Relaxed structures: F-43m ZnSe(110) on F-43m AgI(110)

4 cells of ZnSe(110) on 3 of AgI(110), with [1-10] along [1-1-2]; the film is strained by −0.1% and −0.1% in the plane and +0.1% along its normal. The learned potential PET-MAD placed the film on the substrate, for up to three pairs of terminations. DFT then relaxed up to 6 Å on each side of the interface, with the rest of the substrate held and the rest of the film rigid, and the same atoms of each slab alone.

The interface (24 Ag, 24 I, 40 Se and 40 Zn atoms), relaxed in r2SCAN+rVV10:
128
Lattice="4.6049 6.5123 0 -9.2098 6.5123 0 0 0 50.4" pbc="T T F"
I -0.395 1.716 7.154
I -5 8.228 7.154
I -0.395 8.228 7.154
Ag -2.736 2.559 8.485
Ag -7.34 9.072 8.485
Ag -2.736 9.072 8.485
Ag -8.937 6.713 9.381
Ag -4.332 6.713 9.381
Ag 0.273 6.713 9.381
I -6.726 5.031 9.662
I -2.121 5.031 9.662
I 2.484 5.031 9.662
I 0 1.628 11.86
Ag -2.302 3.256 11.86
Ag 2.302 3.256 11.86
I -4.605 8.14 11.86
I 0 8.14 11.86
Ag -2.302 9.768 11.86
Ag 0 0 14.162
I -6.907 4.884 14.162
I -2.302 4.884 14.162
I 2.302 4.884 14.162
Ag -4.605 6.512 14.162
Ag 0 6.512 14.162
I 0 1.628 16.465
Ag -2.302 3.256 16.465
Ag 2.302 3.256 16.465
I -4.605 8.14 16.465
I 0 8.14 16.465
Ag -2.302 9.768 16.465
Ag 0 0 18.767
I -6.907 4.884 18.767
I -2.302 4.884 18.767
I 2.302 4.884 18.767
Ag -4.605 6.512 18.767
Ag 0 6.512 18.767
Ag 1.527 2.625 20.341
I 1.121 8.357 20.517
Ag -1.583 9.183 20.512
I -4.781 8.691 20.579
I 0.224 0.55 21.718
I -2.111 6.738 22.549
I 1.698 4.284 22.922
Ag -5.011 7.134 22.926
Ag 1.761 7.142 22.881
Ag -3.219 9.442 22.948
I -5.301 4.284 22.994
Ag -0.783 2.631 23.239
Se -1.811 4.025 25.129
Zn -1.579 6.45 25.125
Se -6.402 7.544 25.078
Se -4.18 10.645 25.058
Zn -4.138 3.359 25.246
Se 0.601 7.473 25.174
Zn -6.495 9.957 25.246
Zn -8.469 6.45 25.438
Se -2.923 7.396 26.992
Se -5.338 4.237 27.143
Zn -5.26 6.681 27.061
Zn -3.005 9.845 27.052
Se -0.638 0.899 27.154
Zn -0.707 3.345 27.154
Se 1.568 4.225 27.199
Zn 1.641 6.659 27.172
Zn -4.152 3.389 29.107
Se -1.85 4.191 29.132
Zn -1.849 6.642 29.079
Se -6.403 7.44 29.104
Se 0.458 7.463 29.141
Zn -6.425 9.877 29.13
Se -4.117 10.662 29.096
Zn -8.694 6.592 29.152
Se -0.677 0.927 31.112
Zn -0.677 3.37 31.112
Se -5.282 4.184 31.112
Se 1.626 4.184 31.112
Zn -5.282 6.626 31.112
Zn 1.626 6.626 31.112
Se -2.979 7.44 31.112
Zn -2.979 9.882 31.112
Zn -4.13 3.369 33.111
Se -1.828 4.184 33.111
Zn -8.735 6.626 33.111
Zn -1.828 6.626 33.111
Se -6.433 7.44 33.111
Se 0.475 7.44 33.111
Zn -6.433 9.882 33.111
Se -4.13 10.696 33.111
Se -0.677 0.927 35.109
Zn -0.677 3.37 35.109
Se -5.282 4.184 35.109
Se 1.626 4.184 35.109
Zn -5.282 6.626 35.109
Zn 1.626 6.626 35.109
Se -2.979 7.44 35.109
Zn -2.979 9.882 35.109
Zn -4.13 3.369 37.108
Se -1.828 4.184 37.108
Zn -8.735 6.626 37.108
Zn -1.828 6.626 37.108
Se -6.433 7.44 37.108
Se 0.475 7.44 37.108
Zn -6.433 9.882 37.108
Se -4.13 10.696 37.108
Se -0.66 0.918 39.121
Zn -0.667 3.366 39.079
Se -5.265 4.174 39.121
Se 1.642 4.174 39.121
Zn -5.272 6.622 39.079
Zn 1.636 6.622 39.079
Se -2.963 7.43 39.121
Zn -2.969 9.878 39.079
Se -1.828 4.185 41.079
Se -6.433 7.441 41.079
Se 0.474 7.441 41.079
Se -4.13 10.697 41.079
Zn -4.139 3.378 41.178
Zn -8.743 6.635 41.178
Zn -1.836 6.635 41.178
Zn -6.441 9.891 41.178
Zn -0.337 3.128 42.618
Zn -4.942 6.384 42.618
Zn 1.965 6.384 42.618
Zn -2.64 9.64 42.618
Se -0.57 0.852 43.251
Se -5.175 4.108 43.251
Se 1.732 4.108 43.251
Se -2.873 7.364 43.251

The strained slab of F-43m ZnSe(110) alone (40 Se and 40 Zn atoms), relaxed in r2SCAN+rVV10:
80
Lattice="4.6049 6.5123 0 -9.2098 6.5123 0 0 0 32" pbc="T T F"
Se -1.724 4.104 6.86
Se -6.329 7.361 6.857
Se 0.579 7.36 6.858
Se -4.026 10.617 6.857
Zn -3.793 3.123 7.493
Zn -8.398 6.381 7.491
Zn -1.49 6.38 7.493
Zn -6.095 9.637 7.491
Zn -0.686 3.374 8.933
Zn -5.292 6.631 8.932
Zn 1.616 6.631 8.932
Zn -2.99 9.887 8.931
Se -0.678 0.924 9.032
Se -5.284 4.182 9.034
Se 1.625 4.181 9.032
Se -2.981 7.437 9.033
Zn -4.122 3.362 11.032
Se -1.814 4.17 10.989
Zn -8.727 6.619 11.031
Zn -1.82 6.618 11.032
Se -6.418 7.426 10.989
Se 0.489 7.426 10.989
Zn -6.424 9.874 11.032
Se -4.115 10.682 10.989
Se -0.68 0.925 13.003
Zn -0.68 3.367 13.003
Se -5.285 4.181 13.003
Se 1.622 4.181 13.003
Zn -5.285 6.623 13.003
Zn 1.622 6.623 13.003
Se -2.983 7.437 13.003
Zn -2.983 9.879 13.003
Zn -4.134 3.367 15.002
Se -1.832 4.181 15.002
Zn -8.739 6.623 15.002
Zn -1.832 6.623 15.002
Se -6.436 7.437 15.002
Se 0.471 7.437 15.002
Zn -6.436 9.879 15.002
Se -4.134 10.694 15.002
Se -0.68 0.925 17
Zn -0.68 3.367 17
Se -5.285 4.181 17
Se 1.622 4.181 17
Zn -5.285 6.623 17
Zn 1.622 6.623 17
Se -2.983 7.437 17
Zn -2.983 9.879 17
Zn -4.134 3.367 18.999
Se -1.832 4.181 18.999
Zn -8.739 6.623 18.999
Zn -1.832 6.623 18.999
Se -6.436 7.437 18.999
Se 0.471 7.437 18.999
Zn -6.436 9.879 18.999
Se -4.134 10.694 18.999
Se -0.664 0.915 21.012
Zn -0.67 3.364 20.97
Se -5.269 4.171 21.012
Se 1.639 4.171 21.012
Zn -5.275 6.62 20.97
Zn 1.632 6.62 20.97
Se -2.966 7.428 21.012
Zn -2.973 9.876 20.97
Se -1.832 4.183 22.97
Se -6.436 7.439 22.97
Se 0.471 7.439 22.97
Se -4.134 10.695 22.97
Zn -4.142 3.376 23.069
Zn -8.747 6.632 23.069
Zn -1.84 6.632 23.069
Zn -6.445 9.888 23.069
Zn -0.341 3.126 24.509
Zn -4.946 6.382 24.509
Zn 1.961 6.382 24.509
Zn -2.644 9.638 24.509
Se -0.574 0.849 25.143
Se -5.179 4.106 25.143
Se 1.729 4.106 25.143
Se -2.876 7.362 25.143
